Relaxed structures: amorphous Al46Si29Ca25 oxide

A learned potential made each cell by melting and quenching, and DFT then relaxed it at 0 K.

A cell of the glass, with its volume free (Al18Ca10O59Si11), relaxed in r2SCAN+rVV10:
98
Lattice="10.7336 0 0 0 10.7336 0 0 0 10.7336" pbc="T T T"
O 6.631 7.541 0.353
O 10.003 0.017 0.484
O 7.558 2.091 0.607
Al 2.977 10.448 0.681
O 10.115 2.918 0.897
Al 0.355 1.238 0.97
Al 8.691 9.746 0.968
O 9.839 5.969 1.082
O 3.06 8.708 1.086
O 4.547 0.221 1.305
Al 4.796 3.7 1.569
O 1.621 6.663 1.598
O 1.837 0.53 1.732
O 3.076 3.454 1.834
O 7.37 10.526 1.835
Ca 7.536 6.117 1.948
Ca 5.694 8.886 1.918
O 9.152 8.489 2.059
Al 7.223 1.476 2.195
Si 0.235 5.997 2.205
O 5.427 5.109 2.348
O 5.547 2.202 2.441
Si 2.346 7.952 2.371
O 0.743 4.458 2.558
Al 10.101 3.281 2.724
Si 4.638 0.864 2.791
O 10.654 1.56 2.801
O 8.459 4.151 2.779
O 1.209 8.817 3.105
Al 2.354 3.935 3.362
O 3.498 7.427 3.387
Al 10.241 8.354 3.386
Al 1.602 1.111 3.493
O 6.21 7.352 3.457
O 10.471 6.625 3.581
O 5.414 10.43 3.637
O 3.391 1.141 3.726
Al 4.713 6.048 3.693
O 7.806 1.937 3.793
Si 8.124 3.509 4.264
O 3.484 4.833 4.283
O 1.565 2.748 4.386
O 9.77 3.371 4.605
Ca 9.397 0.645 4.724
O 9.536 9.106 4.8
O 0.946 0.322 4.959
Al 6.228 7.594 5.168
Al 4.707 10.515 5.232
O 7.113 4.134 5.303
O 5.099 6.319 5.515
O 3.178 9.888 5.636
Al 0.385 2.875 5.763
O 5.338 1.216 5.95
Ca 4.911 3.612 5.947
Ca 2.999 7.41 5.92
O 7.77 7.538 5.975
Si 8.629 8.901 6.125
O 5.479 8.986 6.061
Si 1.754 10.376 6.186
O 7.845 10.328 6.261
O 1.163 8.888 6.493
O 9.943 1.791 6.625
O 1.152 3.907 6.885
Al 6.614 0.656 7.004
O 0.51 6.612 7.165
Ca 7.24 5.588 7.439
O 1.712 0.572 7.502
O 9.171 4.399 7.533
O 9.551 8.805 7.464
Al 8.856 2.667 7.712
Al 0.116 4.987 7.714
Si 0.308 8.121 7.664
O 7.223 2.038 7.793
Si 5.262 8.871 7.766
O 5.314 4.483 8.023
O 3.848 8.167 8.001
O 5.685 10.393 8.195
O 6.44 7.921 8.409
O 3.569 2.627 8.768
Al 2.448 1.268 8.942
Ca 10.162 10.691 9.016
O 0.784 8.537 9.123
Si 4.341 4.043 9.226
O 9.318 2.132 9.325
O 8.516 6.807 9.283
O 0.272 5.177 9.463
O 3.27 5.156 9.714
Si 7.436 7.938 9.745
O 3.362 0.042 9.777
Ca 2.617 7.339 9.781
Ca 5.547 1.246 9.908
O 8.144 9.377 10.02
O 1.207 1.666 10.132
Al 9.476 5.634 10.139
O 8.276 4.386 10.361
Si 8.77 2.887 10.639
O 5.125 3.468 10.588
Ca 1.655 3.881 10.678

A cell of the glass, with its volume free (Al18Ca10O61Si12), relaxed in r2SCAN+rVV10:
101
Lattice="10.9637 0 0 0 10.9637 0 0 0 10.9637" pbc="T T T"
Si 0.987 3.911 0.364
O 4.029 5.461 0.463
O 2.371 3.115 0.639
O 7.63 8.013 0.628
O 10.332 7.906 0.717
Ca 2.277 0.804 1.019
Si 3.619 6.897 0.972
O 5.839 10.375 1.21
O 6.666 1.707 1.287
Ca 9.161 5.891 1.403
Al 7.006 3.395 1.467
Al 6.247 8.709 1.49
O 8.726 3.677 1.716
O 0.537 4.853 1.681
O 4.756 7.809 1.668
O 2.409 6.739 2.046
Si 5.66 0.752 2.135
Ca 3.943 3.843 2.117
O 4.121 1.308 2.156
Al 10.87 8.61 2.292
O 1.336 9.602 2.428
Si 1.176 5.94 2.742
O 6.053 3.881 2.797
O 9.337 9.265 2.762
O 10.782 2.416 3.112
O 0.08 7.049 3.102
Si 9.356 3.225 3.157
O 6.706 8.779 3.209
O 8.377 6.895 3.497
O 6.005 0.711 3.744
Si 8.241 8.542 3.695
O 8.3 2.338 3.909
O 9.585 4.676 3.874
O 1.745 0.791 3.982
O 1.689 5.336 4.136
O 4.684 5.852 4.067
Al 1.7 9.965 4.119
Ca 4.814 8.007 4.195
Si 0.352 1.571 4.424
O 3.778 3.568 4.427
Al 5.751 4.409 4.437
Ca 3.887 1.421 4.604
Si 8.627 5.748 4.683
Al 7.077 1.637 4.847
O 10.277 0.45 4.878
Al 3.272 5.169 4.888
O 3.261 9.652 4.996
O 7.201 5.189 5.107
O 8.521 9.021 5.196
O 0.606 9.078 5.186
O 0.718 2.603 5.595
O 6.022 2.907 5.558
Al 10.031 9.852 5.579
Ca 0.667 6.869 5.756
O 9.476 6.333 5.893
O 3.077 6.58 6.046
O 7.552 0.862 6.261
O 4.895 4.979 6.709
O 5.346 7.813 6.832
Al 3.243 9.812 6.755
Si 4.38 6.471 7.03
O 2.544 0.433 7.213
Al 5.883 3.574 7.206
Al 0.803 2.885 7.259
O 9.781 9.995 7.303
O 4.81 10.496 7.365
Al 8.33 0.077 7.481
O 2.026 4.062 7.752
Ca 8.943 6.352 8.04
O 0.328 6.56 8.006
Al 5.874 9.207 7.965
O 10.407 3.823 8.127
O 2.814 8.741 8.13
Al 4.063 0.942 8.235
O 4.868 2.473 8.183
O 7.003 4.425 8.282
O 0.585 1.681 8.503
Al 0.747 4.992 8.534
O 7.274 10.052 8.469
O 3.929 6.45 8.623
Al 1.62 0.337 8.782
O 9.201 0.816 8.868
Al 9.909 10.1 9.133
Si 3.748 7.981 9.243
Al 9.997 2.431 9.321
O 9.396 8.281 9.378
O 5.171 8.649 9.474
O 0.664 10.063 9.517
Ca 3.655 4.201 9.587
O 3.099 0.704 9.71
Si 7.598 4.247 9.809
Ca 0.76 7.781 9.781
O 8.322 2.799 9.878
O 8.627 5.464 10.125
O 1.26 5.097 10.206
Ca 7.451 0.649 10.425
O 2.951 7.789 10.657
O 10.852 2.861 10.84
O 6.432 4.153 10.948
Si 8.994 8.591 10.949
O 9.13 10.195 10.876

A cell of the glass, with its volume free (Al18Ca10O59Si11), relaxed in r2SCAN+rVV10:
98
Lattice="10.8114 0 0 0 10.8114 0 0 0 10.8114" pbc="T T T"
O 8.115 8.041 0.032
Al 10.402 3.436 0.266
O 6.326 5.712 0.549
O 10.438 1.696 0.613
Ca 5.904 7.897 0.59
Ca 0.752 6.812 0.725
O 1.386 3.627 0.901
O 8.614 10.613 1.063
Ca 1.97 1.403 1.152
O 2.94 10.137 1.21
Ca 7.549 4.003 1.326
O 9.806 4.664 1.511
Al 8.638 8.929 1.494
Al 9.388 1.145 1.949
O 4.151 7.834 1.909
O 10.259 8.404 1.988
Ca 5.965 0.749 2.059
O 7.82 1.966 2.314
Ca 4.271 5.619 2.267
O 2.093 6.176 2.257
O 7.127 8.669 2.366
Si 3.395 9.143 2.418
O 4.256 2.237 2.515
O 10.59 0.207 3.023
O 10.198 2.665 3.064
Si 9.906 4.274 3.12
O 4.572 10.03 3.124
Al 0.305 9.315 3.208
O 2.062 9.043 3.344
O 6.27 6.208 3.594
O 1.957 1.741 3.682
O 8.395 4.427 3.719
Si 3.348 2.593 3.799
O 3.061 4.206 3.845
Al 1.802 5.485 3.781
Al 6.894 7.86 3.897
O 0.159 5.016 4.027
Al 0.289 1.567 4.098
O 6.348 0.398 4.471
Ca 7.815 2.065 4.642
Si 5.222 10.091 4.643
Al 7.094 5.127 4.693
O 8.41 8.25 4.677
O 0.057 9.087 4.935
O 5.695 8.567 5.03
O 2.358 6.526 5.135
O 3.979 2.27 5.306
O 6.351 3.67 5.301
O 10.12 1.702 5.49
O 3.922 10.396 5.547
Ca 2.236 8.846 5.706
Si 9.44 8.887 5.699
O 7.366 6.127 6.082
Al 4.89 3.516 6.219
O 4.24 5.12 6.488
Si 2.781 5.844 6.545
O 8.995 10.222 6.491
Al 4.001 0.949 6.72
O 9.811 7.677 6.849
Al 9.577 1.021 6.964
Ca 5.595 7.204 7.032
O 1.59 4.962 7.149
O 2.339 0.859 7.22
Al 8.525 6.433 7.301
O 3.109 7.146 7.525
O 4.716 2.479 7.643
O 8.41 2.122 7.743
O 9.41 4.945 7.75
O 1.161 9.367 7.687
O 5.091 10.71 7.741
Si 1.369 0.117 8.235
O 10.735 0.85 8.278
Al 0.281 5.159 8.26
O 7.611 7.609 8.297
Al 10.785 8.249 8.295
Al 8.342 3.695 8.551
O 7.004 4.877 8.697
O 0.243 6.717 9.061
O 9.648 9.241 9.18
Si 5.61 10.545 9.226
O 4.997 6.496 9.306
Al 3.227 6.764 9.279
O 7.176 10.029 9.324
Al 4.586 2.463 9.401
Si 8.149 8.691 9.373
O 0.514 3.902 9.492
O 1.99 10.785 9.725
Ca 9.033 0.828 9.849
O 2.906 2.557 9.913
Si 5.908 5.228 9.858
O 2.672 5.284 9.986
O 4.733 9.405 10.003
O 5.48 1.099 10.115
O 8.776 3.346 10.228
O 5.227 3.821 10.227
Si 2.023 3.856 10.247
O 2.418 7.947 10.235
Al 3.001 9.546 10.388

A cell of the glass, with its volume free (Al18Ca9O60Si12), relaxed in r2SCAN+rVV10:
99
Lattice="10.9371 0 0 0 10.9371 0 0 0 10.9371" pbc="T T T"
O 6.05 7.754 0.295
Al 4.538 0.759 0.479
O 0.679 7.111 0.638
O 4.84 9.939 0.562
O 3.655 5.428 0.749
O 9.427 8.898 0.659
Ca 5.217 3.747 1.052
O 8.15 6.433 1.104
O 8.857 1.16 1.217
O 3.106 1.539 1.19
Ca 0.729 4.463 1.331
Al 9.969 7.342 1.376
O 5.792 1.563 1.472
O 7.534 3.706 1.606
Al 7.471 1.979 1.838
Al 4.994 8.62 1.827
O 3.255 8.005 1.932
Al 1.514 7.639 2.1
Al 8.438 5.013 2.267
O 10.056 5.704 2.312
Al 3.833 6.198 2.279
Ca 10.02 10.466 2.325
O 1.017 0.428 2.65
Si 2.239 1.495 2.579
O 5.385 7.003 2.68
O 1.552 3.009 2.918
O 2.073 5.992 2.851
O 10.907 8.173 2.861
O 4.448 4.621 2.997
O 5.812 9.704 3.03
O 7.53 1.727 3.556
O 3.17 1.071 3.837
O 9.854 3.057 3.76
Ca 5.365 1.08 3.948
O 7.831 5.415 3.864
Al 6.433 6.443 3.996
Al 0.516 3.452 4.321
O 7.319 7.917 4.41
Si 8.848 2.001 4.476
Si 1.973 5.818 4.508
Ca 9.631 6.848 4.5
Si 6.296 9.165 4.488
O 9.579 0.484 4.571
Si 4.497 4.385 4.604
O 0.496 5.23 4.757
O 2.463 7.327 4.841
Ca 1.364 0.306 5.022
O 5.13 3.01 5.06
O 2.971 4.707 5.111
O 4.903 8.598 5.118
O 5.454 5.6 5.185
O 6.927 10.383 5.358
O 1.023 2.515 5.71
Si 3.485 8.226 5.737
Al 8.648 10.574 5.84
O 8.371 2.429 5.923
O 9.469 9.017 5.903
Ca 6.893 3.957 6.137
O 2.675 9.586 6.071
O 9.146 6.835 7.11
O 3.718 7.356 7.063
O 0.605 7.953 7.127
Si 1.433 2.914 7.244
Si 9.956 8.278 7.248
O 0.657 10.816 7.288
O 8.817 0.277 7.433
Al 1.592 9.405 7.453
O 2.865 2.278 7.645
O 1.21 4.435 7.72
O 7.825 4.791 8.041
Al 10.352 0.723 8.149
O 5.85 2.998 8.106
O 0.161 2.348 8.235
Ca 6.928 0.901 8.505
Si 8.761 6.014 8.474
Si 3.751 7.881 8.592
Al 4.239 2.482 8.701
O 5.1 8.667 8.842
O 9.824 8.805 8.765
O 2.438 8.821 8.867
Al 6.957 3.832 9.23
Al 0.227 4.012 9.235
O 10.1 5.498 9.202
O 3.397 6.512 9.396
Ca 0.919 7.016 9.37
O 7.905 6.995 9.476
O 4.755 1.123 9.707
O 9.912 0.397 9.847
O 7.903 2.491 9.827
O 3.992 3.809 9.816
O 7.358 10.071 9.885
Al 9.068 9.723 10.091
O 1.577 4.843 10.2
Si 3.168 5.118 10.195
Al 5.899 9.243 10.245
O 6.43 5.091 10.428
Al 9.364 1.922 10.67
O 10.528 3.212 10.711
Si 7.083 6.542 10.815

A cell of the glass, with its volume free (Al18Ca10O59Si11), relaxed in r2SCAN+rVV10:
98
Lattice="10.5282 0 0 0 10.5282 0 0 0 10.5282" pbc="T T T"
Ca 8.771 3.456 0.156
Ca 5.446 0.544 0.271
O 1.171 1.656 0.369
Si 1.84 7.858 0.733
O 0.871 9.181 0.661
Si 1.527 3.208 0.785
Al 1.788 0.129 0.933
Al 5.883 4.55 0.947
O 4.771 5.917 0.944
Al 4.704 7.634 0.914
O 0.229 4.105 1.154
O 1.2 6.543 1.336
Al 10.082 5.944 1.435
O 9.154 7.591 1.558
O 3.191 8.232 1.597
O 7.462 4.59 1.706
O 9.101 2.201 2.022
O 8.661 10.129 2.006
O 5.045 3.439 2.104
O 6.599 1.251 2.22
O 5.715 8.461 2.163
O 2.191 3.087 2.271
O 2.069 0.131 2.707
Si 8.214 1.061 2.652
Si 9.125 8.701 2.704
Si 5.54 2.239 3.081
O 9.578 5.512 3.142
Ca 3.612 5.118 3.217
O 4.258 1.251 3.331
Ca 10.488 3.385 3.335
Al 7.81 5.207 3.28
Ca 3.869 9.385 3.409
Al 2.554 1.874 3.491
O 6.365 6.249 3.497
Si 6.385 7.843 3.526
O 10.451 8.912 3.55
O 7.901 8.411 3.79
Al 0.949 10.125 4.2
O 8.326 1.088 4.275
O 0.898 1.428 4.286
O 2.891 7.006 4.268
O 6.285 2.782 4.38
O 2.797 3.318 4.583
O 5.521 8.419 4.791
O 7.9 4.715 4.965
O 2.437 9.428 5.231
Ca 9.885 5.804 5.576
Si 2.437 7.695 5.627
Al 7.344 2.064 5.651
O 4.661 4.649 5.651
Ca 8.212 9.86 5.822
Al 0.124 1.678 5.88
O 0.144 3.553 5.854
Al 6.405 4.716 5.911
O 0.194 10.206 5.924
Si 3.596 3.451 5.987
O 0.956 7.43 6.209
O 6.498 0.648 6.269
O 4.146 1.999 6.349
Al 5.283 7.733 6.406
O 8.963 1.654 6.606
O 6.408 6.377 6.663
O 8.914 7.983 6.653
O 3.59 7.504 6.806
Al 2.006 10.414 6.789
O 1.509 1.568 7.021
O 6.766 3.317 6.956
Al 5.052 0.777 7.186
O 2.685 3.921 7.29
Al -0.001 8.62 7.362
Al 0.875 3.613 7.48
O 6.04 8.884 7.512
Al 7.838 6.935 7.578
O 3.667 10.279 7.627
O 8.879 5.543 7.744
O 1.511 9.335 8.063
Si 9.254 1.453 8.26
O 0.787 5.179 8.36
O 9.547 10.394 8.389
O 10.355 2.636 8.605
Al 6.506 2.811 8.629
O 5.232 1.591 8.778
O 10.237 7.581 8.828
Ca 2.86 1.892 8.917
Si 9.996 5.977 8.874
Ca 2.963 5.552 8.956
Al 3.056 9.174 9.01
O 7.966 1.95 9.116
Si 6.353 8.703 9.104
O 7.359 7.447 9.186
O 2.506 7.613 9.779
O 4.882 8.442 9.826
O 6.24 3.927 9.901
O 7.011 9.909 9.903
O 2.558 3.744 10.201
Ca 9.151 9.061 10.225
O 9.417 5.633 10.323
O 3.159 10.483 10.317

A cell of the glass, with its volume free (Al18Ca10O59Si11), relaxed in r2SCAN+rVV10:
98
Lattice="10.7417 0 0 0 10.7417 0 0 0 10.7417" pbc="T T T"
Al 9.689 3.513 0.148
O 10.674 4.929 0.055
Si 8.406 7.98 0.117
O 5.682 4.548 0.16
O 7.283 6.801 0.25
O 4.497 7.153 0.267
O 7.757 9.425 0.532
O 10.584 2.135 0.793
O 4.789 2.158 1.033
O 0.229 10.394 1.067
O 8.363 3.717 1.249
O 9.433 7.645 1.315
O 5.575 10.382 1.294
O 2.177 5.138 1.424
Al 1.807 9.648 1.414
O 2.313 7.987 1.597
Si 5.551 1.048 2.062
Ca 4.295 4.298 2.108
Ca 8.258 5.849 2.172
O 7.094 1.552 2.332
Ca 4.896 8.2 2.29
Al 2.174 6.52 2.527
Ca 9.098 9.536 2.507
Si 7.757 3.014 2.622
O 2.125 10.546 2.896
Ca 0.299 1.516 2.996
O 6.706 4.114 3.148
O 3.68 6.383 3.394
O 6.656 6.999 3.383
O 4.861 0.951 3.493
O 9.048 2.696 3.543
O 0.85 6.851 3.621
O 10.036 10.686 4.128
O 4.004 3.582 4.191
O 9.616 5.244 4.186
O 9.053 7.749 4.251
O 3.846 9.236 4.436
Si 2.558 10.25 4.437
Si 10.296 6.651 4.603
Al 4.296 2.006 4.75
O 0.735 2.904 4.715
Si 7.458 7.566 4.675
Al 9.853 3.599 4.821
Ca 5.398 5.234 4.754
O 6.711 9.003 4.933
O 2.774 1.026 5.11
O 1.437 9.443 5.311
Ca 2.304 7.17 5.422
Al 5.076 8.715 5.564
Al 10.543 10.231 5.718
O 7.255 6.59 5.933
Al 1.54 2.077 6.009
O 0.127 6.861 6.073
O 4.524 7.147 6.106
O 5.263 1.866 6.202
O 9.315 3.33 6.392
Ca 7.163 0.094 6.468
O 9.166 9.811 6.721
O 0.606 0.777 6.758
O 6.09 4.313 6.877
O 5.217 9.637 6.998
O 2.369 2.965 7.251
Si 5.876 2.776 7.4
Al 7.088 5.69 7.435
O 2.923 5.581 7.528
O 7.309 2.07 7.666
Al 4.25 6.68 7.776
Al 9.558 4.052 7.899
O 0.477 4.682 7.999
O 3.022 10.649 7.979
Si 2.048 4.304 8.076
O 8.607 5.481 8.184
Al 1.295 10.688 8.184
Si 4.261 9.675 8.29
Ca 10.627 6.945 8.355
O 0.34 9.281 8.415
Al 9.268 9.664 8.513
O 5.796 6.332 8.556
O 3.668 8.152 8.627
O 7.581 10.439 8.734
O 5.058 2.718 8.839
Al 8.174 1.467 9.077
O 9.19 2.987 9.292
O 8.947 8.114 9.345
O 5.079 10.298 9.506
O 1.287 1.031 9.621
O 9.585 0.432 9.651
O 2.323 4.135 9.716
Ca 3.474 1.166 9.951
O 1.738 6.711 10.01
Al 5.8 6.188 10.346
O 6.99 1.555 10.405
Al 5.823 2.894 10.444
Al 6.605 10.463 10.385
Al 2.985 7.939 10.469
Si 0.064 0.798 10.64
Si 1.515 5.232 10.676
O 2.737 9.716 10.685
